Relaxed crystal structures

Sr3CaRhO6 (R-3c), relaxed in r2SCAN:
{"group": "R-3c", "cell": {"a": 9.716, "c": 11.435}, "sites": [["Sr", "18e", 0.3653, 0, 0.25], ["Ca", "6a", 0, 0, 0.25], ["Rh", "6b", 0, 0, 0], ["O", "36f", 0.0238, 0.1794, 0.395]]}

Ca3FeRhO6 (R-3c), relaxed in HSE06:
{"group": "R-3c", "cell": {"a": 9.154, "c": 10.739}, "sites": [["Ca", "18e", 0.3678, 0, 0.25], ["Fe", "6a", 0, 0, 0.25], ["Rh", "6b", 0, 0, 0], ["O", "36f", 0.0195, 0.1769, 0.3791]]}

Ca3CoRhO6 (R-3c), relaxed in r2SCAN:
{"group": "R-3c", "cell": {"a": 9.174, "c": 10.652}, "sites": [["Ca", "18e", 0.367, 0, 0.25], ["Co", "6a", 0, 0, 0.25], ["Rh", "6b", 0, 0, 0], ["O", "36f", 0.0244, 0.1815, 0.3837]]}

Ca3CoRhO6 (R-3c), relaxed in HSE06:
{"group": "R-3c", "cell": {"a": 9.198, "c": 10.674}, "sites": [["Ca", "18e", 0.3636, 0, 0.25], ["Co", "6a", 0, 0, 0.25], ["Rh", "6b", 0, 0, 0], ["O", "36f", 0.0252, 0.1813, 0.3867]]}
